Relaxed surfaces of In15SnO24 (R-3)

Miller indices refer to the conventional cell with roughly a = 14.4 Å, c = 8.9 Å. A slab's termination, or an adsorbate's site, needn't be the most stable one. Unless it was free, the lattice is the bulk crystal's, which may come from another functional.

A (0001) slab (45 In, 72 O and 3 Sn atoms), relaxed in RPBE:
120
Lattice="14.6871 0 0 7.3436 12.7194 0 0 0 22.4707" pbc="T T F"
O 1.694 0.896 7.217
O 13.064 1.019 7.217
O 7.273 10.804 7.217
O 14.936 4.167 7.576
O 16.354 7.282 7.598
O 12.817 7.634 7.598
O 10.828 10.42 7.576
O 14.89 10.522 7.598
O 18.297 10.851 7.576
O 9.285 0.841 7.673
O 3.43 4.257 7.673
O 9.316 7.621 7.673
In 14.48 6.25 8.017
In 16.722 9.415 8.017
In 12.86 9.774 8.017
Sn 0 0 8.093
In 13.211 2.995 8.178
In 20.175 9.944 8.178
In 10.675 12.5 8.178
In 11.272 0.172 8.295
In 1.857 2.871 8.295
In 18.212 6.306 8.277
In 11.042 6.514 8.277
In 8.902 9.676 8.295
In 14.807 12.619 8.277
In 9.155 2.813 8.49
In 5.202 3.385 8.49
In 7.674 6.522 8.49
O 6.969 2.18 8.556
O 9.315 4.945 8.556
O 5.747 5.594 8.556
O 12.623 5.061 8.799
O 18.68 8.402 8.799
O 12.758 11.977 8.799
O 3.716 1.752 9.033
O 11.312 2.342 9.033
O 7.003 8.626 9.033
O 14.728 1.842 9.313
O 8.918 11.764 9.313
O 20.416 11.834 9.313
O 14.728 6.598 10.198
O 13.037 9.385 10.198
O 16.296 9.455 10.198
O 18.093 6.119 10.482
O 10.94 6.71 10.482
O 15.029 12.61 10.482
O 10.709 0.016 10.642
O 2.003 3.437 10.642
O 9.319 9.266 10.642
O 8.96 2.925 10.675
O 5.397 3.497 10.675
O 7.674 6.297 10.675
In 7.026 2.003 11.034
In 9.439 5.083 11.034
In 5.565 5.633 11.034
In 12.817 5.57 11.002
In 18.142 8.315 11.002
In 13.102 11.554 11.002
In 3.672 2.12 11.235
In 11.015 2.12 11.235
In 7.344 8.48 11.235
Sn 14.687 8.48 11.235
In 15.004 2.236 11.437
In 9.122 11.326 11.437
In 19.935 11.876 11.437
In 16.272 5.405 11.469
In 11.232 8.644 11.469
In 16.557 11.39 11.469
O 1.947 0.743 11.796
O 5.341 0.803 11.829
O 13.07 1.315 11.796
O 11.322 4.224 11.829
O 5.368 7.693 11.829
O 7.013 10.662 11.796
O 14.346 4.35 11.989
O 18.435 10.249 11.989
O 11.281 10.84 11.989
O 13.078 7.504 12.273
O 16.337 7.574 12.273
O 14.647 10.361 12.273
O 7.303 2.398 13.158
O 8.959 5.126 13.158
O 5.769 5.196 13.158
O 10.719 1.898 13.438
O 3.628 2.488 13.438
O 7.684 8.334 13.438
O 16.616 4.983 13.671
O 10.694 8.558 13.671
O 16.751 11.899 13.671
O 15.062 2.06 13.915
O 8.94 11.365 13.915
O 20.06 12.014 13.915
In 2.142 0.855 13.981
In 12.875 1.427 13.981
In 7.013 10.437 13.981
In 5.487 1.368 14.176
In 10.759 4.067 14.176
In 14.567 4.34 14.193
In 5.785 7.284 14.176
In 18.332 10.446 14.193
In 11.162 10.654 14.193
In 8.82 1.245 14.293
In 4.012 4.459 14.293
In 9.199 7.016 14.293
Sn 7.344 4.24 14.377
In 16.515 7.185 14.453
In 12.653 7.544 14.453
In 14.894 10.709 14.453
O 12.745 3.398 14.798
O 20.058 9.339 14.798
O 11.258 12.702 14.798
O 7.094 0.072 14.894
O 11.077 6.108 14.894
O 14.484 6.437 14.873
O 3.859 6.539 14.894
O 16.558 9.325 14.873
O 13.02 9.677 14.873
O 8.967 3.221 15.254
O 5.649 3.344 15.254
O 7.415 6.155 15.254

A (0001) slab with H added as an adsorbate (1 H, 45 In, 72 O and 3 Sn atoms), relaxed in RPBE with the first 74 atoms held:
121
Lattice="14.6871 0 0 7.3436 12.7194 0 0 0 22.4707" pbc="T T F"
O 1.694 0.896 5.967
O 13.064 1.019 5.967
O 7.273 10.804 5.967
O 14.936 4.167 6.326
O 16.354 7.282 6.348
O 12.817 7.634 6.348
O 10.828 10.42 6.326
O 14.89 10.522 6.348
O 18.297 10.851 6.326
O 9.285 0.841 6.423
O 3.43 4.257 6.423
O 9.316 7.621 6.423
Sn 0 0 6.843
In 14.48 6.25 6.767
In 16.722 9.415 6.767
In 12.86 9.774 6.767
In 13.211 2.995 6.928
In 20.175 9.944 6.928
In 10.675 12.5 6.928
In 11.272 0.172 7.045
In 1.857 2.871 7.045
In 18.212 6.306 7.027
In 11.042 6.514 7.027
In 8.902 9.676 7.045
In 14.807 12.619 7.027
In 9.155 2.813 7.24
In 5.202 3.385 7.24
In 7.674 6.522 7.24
O 6.969 2.18 7.306
O 9.315 4.945 7.306
O 5.747 5.594 7.306
O 12.623 5.061 7.549
O 18.68 8.402 7.549
O 12.758 11.977 7.549
O 3.716 1.752 7.783
O 11.312 2.342 7.783
O 7.003 8.626 7.783
O 14.728 1.842 8.063
O 8.918 11.764 8.063
O 20.416 11.834 8.063
O 14.728 6.598 8.948
O 13.037 9.385 8.948
O 16.296 9.455 8.948
O 18.093 6.119 9.232
O 10.94 6.71 9.232
O 15.029 12.61 9.232
O 10.709 0.016 9.392
O 8.96 2.925 9.425
O 2.003 3.437 9.392
O 5.397 3.497 9.425
O 7.674 6.297 9.425
O 9.319 9.266 9.392
In 7.026 2.003 9.784
In 9.439 5.083 9.784
In 5.565 5.633 9.784
In 12.817 5.57 9.752
In 18.142 8.315 9.752
In 13.102 11.554 9.752
In 3.672 2.12 9.985
In 11.015 2.12 9.985
In 7.344 8.48 9.985
Sn 14.687 8.48 9.985
In 15.004 2.236 10.187
In 16.272 5.405 10.219
In 11.232 8.644 10.219
In 9.122 11.326 10.187
In 16.557 11.39 10.219
In 19.935 11.876 10.187
O 1.947 0.743 10.546
O 13.07 1.315 10.546
O 7.013 10.662 10.546
O 5.341 0.803 10.579
O 11.322 4.224 10.579
O 5.368 7.693 10.579
O 14.34 4.348 10.742
O 18.432 10.248 10.748
O 11.284 10.847 10.75
O 13.08 7.505 11.03
O 16.336 7.58 11.03
O 14.644 10.364 11.027
O 5.768 5.145 11.946
O 8.982 5.159 11.902
O 7.221 2.431 11.965
O 10.706 1.915 12.192
O 3.719 2.497 12.248
O 7.677 8.332 12.196
O 16.591 4.992 12.403
O 10.696 8.552 12.418
O 16.736 11.909 12.426
In 2.118 0.84 12.746
In 12.875 1.423 12.733
O 15.067 2.071 12.664
In 7.006 10.444 12.735
O 8.936 11.361 12.671
O 20.051 12.014 12.667
In 5.477 1.22 12.823
In 10.792 4.079 12.927
In 14.551 4.341 12.948
In 5.781 7.308 12.936
In 3.937 4.511 12.983
In 18.331 10.46 12.952
In 11.144 10.63 12.955
In 8.821 1.25 13.055
Sn 7.419 4.297 13.064
In 9.214 7.052 13.065
In 16.49 7.213 13.21
In 12.661 7.545 13.212
In 14.894 10.696 13.208
O 12.745 3.386 13.572
O 14.483 6.433 13.643
O 3.851 6.548 13.646
O 16.56 9.338 13.647
O 20.057 9.347 13.569
O 13.015 9.676 13.638
O 11.237 12.684 13.564
O 7.09 0.076 13.664
O 11.078 6.112 13.664
O 8.957 3.241 14.004
O 7.419 6.16 14.011
O 5.666 3.435 14.184
H 5.764 3.5 15.151
